Relaxed structures from a DFT study of the etch step *Al + *Br → AlBr(g) (the Al is an adatom, and takes Br from the terrace) on NiAl(110) with 1.1 Br per nm² on its terrace

They can include metastable forms and reference structures, such as a clean host or a free molecule. Learned potentials proposed many of the starting structures, and made any amorphous part.

A slab (Al33BrNi32), relaxed in r2SCAN+rVV10 with the first 32 atoms held:
66
Lattice="11.4299 0 0 -5.7149 8.0822 0 0 0 20" pbc="T T F"
Al 1.429 0 6
Al 4.286 0 6
Al 7.144 0 6
Al 10.001 0 6
Ni 0 2.021 6
Ni 2.857 2.021 6
Ni 5.715 2.021 6
Ni 8.572 2.021 6
Al -1.429 4.041 6
Al 1.429 4.041 6
Al 4.286 4.041 6
Al 7.144 4.041 6
Ni -2.857 6.062 6
Ni 0 6.062 6
Ni 2.857 6.062 6
Ni 5.715 6.062 6
Ni 0 0 8.021
Ni 2.857 0 8.021
Ni 5.715 0 8.021
Ni 8.572 0 8.021
Al -1.429 2.021 8.021
Al 1.429 2.021 8.021
Al 4.286 2.021 8.021
Al 7.144 2.021 8.021
Ni -2.857 4.041 8.021
Ni 0 4.041 8.021
Ni 2.858 4.041 8.021
Ni 5.715 4.041 8.021
Al -4.286 6.062 8.021
Al -1.429 6.062 8.021
Al 1.429 6.062 8.021
Al 4.286 6.062 8.021
Al 7.145 0 10.043
Ni 0 2.001 10.026
Ni 2.859 2.023 10.017
Ni 5.71 2.025 10.015
Ni 8.575 2.005 10.033
Al -1.425 4.039 10.028
Al 4.285 4.026 10.027
Al 7.15 4.034 10.028
Ni -2.844 6.048 10.007
Ni -0.009 6.053 10.007
Ni 2.864 6.057 10.049
Ni 5.704 6.056 10.05
Al -4.286 8.068 10.041
Al -1.429 8.081 10.02
Al 4.284 8.069 10.027
Al 1.421 4.034 10.057
Ni 5.679 0.014 11.935
Ni 5.726 4.025 11.934
Ni 8.572 4.036 11.943
Ni -2.822 8.054 11.932
Ni 8.575 0.039 11.974
Ni -0.014 4.038 12.041
Ni 2.863 4.024 12.024
Ni 5.712 8.072 11.967
Al 1.447 1.941 12.075
Al 4.283 2.008 12.15
Al 7.122 2.026 12.131
Al -1.424 2.082 12.065
Al -4.25 6.036 12.103
Al 4.284 5.963 12.119
Al -1.426 6.061 12.147
Al 1.393 6.125 12.052
Al 1.442 4.048 13.869
Br 4.283 7.654 14.029

A slab (Al33BrNi32), relaxed in r2SCAN+rVV10 with the first 32 atoms held:
66
Lattice="11.4299 0 0 -5.7149 8.0822 0 0 0 20" pbc="T T F"
Al 1.429 0 6
Al 4.286 0 6
Al 7.144 0 6
Al 10.001 0 6
Ni 0 2.021 6
Ni 2.857 2.021 6
Ni 5.715 2.021 6
Ni 8.572 2.021 6
Al -1.429 4.041 6
Al 1.429 4.041 6
Al 4.286 4.041 6
Al 7.144 4.041 6
Ni -2.857 6.062 6
Ni 0 6.062 6
Ni 2.857 6.062 6
Ni 5.715 6.062 6
Ni 0 0 8.021
Ni 2.857 0 8.021
Ni 5.715 0 8.021
Ni 8.572 0 8.021
Al -1.429 2.021 8.021
Al 1.429 2.021 8.021
Al 4.286 2.021 8.021
Al 7.144 2.021 8.021
Ni -2.857 4.041 8.021
Ni 0 4.041 8.021
Ni 2.858 4.041 8.021
Ni 5.715 4.041 8.021
Al -4.286 6.062 8.021
Al -1.429 6.062 8.021
Al 1.429 6.062 8.021
Al 4.286 6.062 8.021
Ni -0.004 2.014 10.019
Ni 2.84 2.025 10.008
Ni 8.588 2.025 10.025
Al -1.415 4.035 10.014
Ni -2.845 6.049 10.005
Ni 2.856 6.046 10.01
Ni -0.008 6.05 10.009
Al -4.291 8.065 10.023
Al -1.439 8.08 10.009
Al 1.434 8.078 10.018
Al 4.292 8.068 10.018
Ni 5.715 2.018 10.076
Al 1.418 4.037 10.053
Al 4.293 4.029 10.058
Al 7.137 4.03 10.063
Ni 5.709 6.031 10.05
Ni 5.686 0.009 11.892
Ni 8.597 0.01 11.924
Ni -2.783 4.039 11.909
Ni 5.698 8.047 11.934
Ni -2.84 8.059 11.926
Ni -0.025 4.034 12.025
Ni 2.828 4.036 12.005
Ni 5.705 4.071 12.022
Al 1.422 1.93 12.087
Al 4.24 1.995 12.126
Al 7.183 1.979 12.14
Al -4.255 6.074 12.103
Al -1.419 6.074 12.148
Al 1.421 6.143 12.076
Al 4.253 6.071 12.138
Al -1.409 1.995 12.153
Al 1.419 4.046 13.864
Br 6.02 2.916 14.204

A slab (Al33BrNi32), relaxed in r2SCAN+rVV10 with the first 32 atoms held:
66
Lattice="11.4299 0 0 -5.7149 8.0822 0 0 0 20" pbc="T T F"
Al 1.429 0 6
Al 4.286 0 6
Al 7.144 0 6
Al 10.001 0 6
Ni 0 2.021 6
Ni 2.857 2.021 6
Ni 5.715 2.021 6
Ni 8.572 2.021 6
Al -1.429 4.041 6
Al 1.429 4.041 6
Al 4.286 4.041 6
Al 7.144 4.041 6
Ni -2.857 6.062 6
Ni 0 6.062 6
Ni 2.857 6.062 6
Ni 5.715 6.062 6
Ni 0 0 8.021
Ni 2.857 0 8.021
Ni 5.715 0 8.021
Ni 8.572 0 8.021
Al -1.429 2.021 8.021
Al 1.429 2.021 8.021
Al 4.286 2.021 8.021
Al 7.144 2.021 8.021
Ni -2.857 4.041 8.021
Ni 0 4.041 8.021
Ni 2.858 4.041 8.021
Ni 5.715 4.041 8.021
Al -4.286 6.062 8.021
Al -1.429 6.062 8.021
Al 1.429 6.062 8.021
Al 4.286 6.062 8.021
Ni 0.017 2.014 10.001
Ni 2.851 2.017 10.008
Ni 8.564 2.026 10.048
Al 1.424 4.038 10.014
Ni -2.857 6.028 10.032
Ni 2.862 6.049 10.02
Ni 5.707 6.035 10.025
Ni 0.008 6.055 10.011
Al -4.283 8.072 10.016
Al -1.434 8.068 10.017
Al 1.431 8.065 10.018
Al 4.293 8.079 10.015
Ni 5.717 2.021 10.051
Al -1.422 4.031 10.054
Al 4.288 4.029 10.066
Al 7.13 4.027 10.075
Ni 0.013 0.006 11.929
Ni 8.584 0.001 11.917
Ni 0.055 4.027 11.945
Ni -2.86 8.046 11.928
Ni -0.005 8.049 11.924
Ni 2.805 4.019 11.999
Ni -2.809 4.054 11.985
Al 4.252 1.931 12.082
Al 7.14 1.914 12.108
Al -1.383 2.004 12.097
Al 1.433 1.983 12.141
Ni 5.609 4.052 12.097
Al -1.398 6.049 12.13
Al -4.293 6.111 12.06
Al 1.437 6.073 12.144
Al 4.278 6.129 12.099
Al 3.901 4.075 14.002
Br 7.23 3.526 14.067

A slab (Al33BrNi32, net moment 0.4 μB), relaxed in r2SCAN+rVV10 with the first 32 atoms held:
66
Lattice="11.4299 0 0 -5.7149 8.0822 0 0 0 22.5" pbc="T T F"
Al 1.429 0 6
Al 4.286 0 6
Al 7.144 0 6
Al 10.001 0 6
Ni 0 2.021 6
Ni 2.857 2.021 6
Ni 5.715 2.021 6
Ni 8.572 2.021 6
Al -1.429 4.041 6
Al 1.429 4.041 6
Al 4.286 4.041 6
Al 7.144 4.041 6
Ni -2.857 6.062 6
Ni 0 6.062 6
Ni 2.857 6.062 6
Ni 5.715 6.062 6
Ni 0 0 8.021
Ni 2.857 0 8.021
Ni 5.715 0 8.021
Ni 8.572 0 8.021
Al -1.429 2.021 8.021
Al 1.429 2.021 8.021
Al 4.286 2.021 8.021
Al 7.144 2.021 8.021
Ni -2.857 4.041 8.021
Ni 0 4.041 8.021
Ni 2.858 4.041 8.021
Ni 5.715 4.041 8.021
Al -4.286 6.062 8.021
Al -1.429 6.062 8.021
Al 1.429 6.062 8.021
Al 4.286 6.062 8.021
Ni -0.001 2.001 10.027
Ni 2.858 2.024 10.017
Ni 5.711 2.024 10.016
Ni 8.575 2.005 10.034
Al -1.425 4.039 10.03
Al 4.285 4.025 10.029
Al 7.15 4.034 10.027
Ni -2.845 6.048 10.007
Ni -0.008 6.051 10.007
Ni 2.864 6.056 10.049
Al -4.287 8.068 10.043
Al -1.429 8.081 10.021
Al 1.43 8.081 10.044
Al 4.284 8.069 10.027
Al 1.421 4.034 10.051
Ni 5.704 6.055 10.051
Ni 5.678 0.013 11.935
Ni 5.729 4.024 11.935
Ni 8.57 4.036 11.943
Ni -2.822 8.052 11.932
Ni 8.578 0.039 11.975
Ni -0.006 4.038 12.037
Ni 2.852 4.022 12.02
Ni 5.709 8.07 11.967
Al 1.446 1.94 12.077
Al 4.28 2.01 12.15
Al 7.124 2.025 12.131
Al -1.422 2.084 12.067
Al -4.25 6.036 12.104
Al 4.282 5.957 12.121
Al -1.423 6.057 12.147
Al 1.394 6.123 12.053
Al 1.441 4.047 13.883
Br 4.284 7.647 14.029

A slab (Al33BrNi32), relaxed in r2SCAN+rVV10 with the first 32 atoms held:
66
Lattice="11.4299 0 0 -5.7149 8.0822 0 0 0 22.5" pbc="T T F"
Al 1.429 0 6
Al 4.286 0 6
Al 7.144 0 6
Al 10.001 0 6
Ni 0 2.021 6
Ni 2.857 2.021 6
Ni 5.715 2.021 6
Ni 8.572 2.021 6
Al -1.429 4.041 6
Al 1.429 4.041 6
Al 4.286 4.041 6
Al 7.144 4.041 6
Ni -2.857 6.062 6
Ni 0 6.062 6
Ni 2.857 6.062 6
Ni 5.715 6.062 6
Ni 0 0 8.021
Ni 2.857 0 8.021
Ni 5.715 0 8.021
Ni 8.572 0 8.021
Al -1.429 2.021 8.021
Al 1.429 2.021 8.021
Al 4.286 2.021 8.021
Al 7.144 2.021 8.021
Ni -2.857 4.041 8.021
Ni 0 4.041 8.021
Ni 2.858 4.041 8.021
Ni 5.715 4.041 8.021
Al -4.286 6.062 8.021
Al -1.429 6.062 8.021
Al 1.429 6.062 8.021
Al 4.286 6.062 8.021
Al 1.429 0 10.027
Al 7.144 0 10.026
Al 10.001 0.008 10.032
Ni 0.005 2.026 10.016
Ni 2.858 2.032 10.02
Ni 5.715 2.033 10.02
Ni 8.567 2.027 10.016
Al -1.429 4.041 10.046
Al 1.429 4.041 10.047
Al 4.286 4.041 10.032
Al 7.144 4.042 10.047
Ni 2.858 6.05 10.02
Ni 5.714 6.05 10.02
Ni -2.862 6.056 10.017
Ni 0.005 6.056 10.016
Al -1.428 8.074 10.033
Ni 0.02 0.028 11.933
Ni 8.551 0.028 11.933
Ni -2.878 8.054 11.933
Ni 0.022 8.055 11.934
Ni -2.858 4.041 11.953
Ni 0.001 4.041 11.953
Ni 2.884 4.041 12.01
Ni 5.688 4.041 12.01
Al 4.286 1.933 12.08
Al -1.429 2.029 12.135
Al 1.445 2.025 12.144
Al 7.128 2.026 12.144
Al -1.428 6.054 12.135
Al 1.444 6.057 12.144
Al 4.286 6.149 12.08
Al 7.128 6.057 12.143
Al 4.286 4.041 13.876
Br 4.286 4.039 16.115
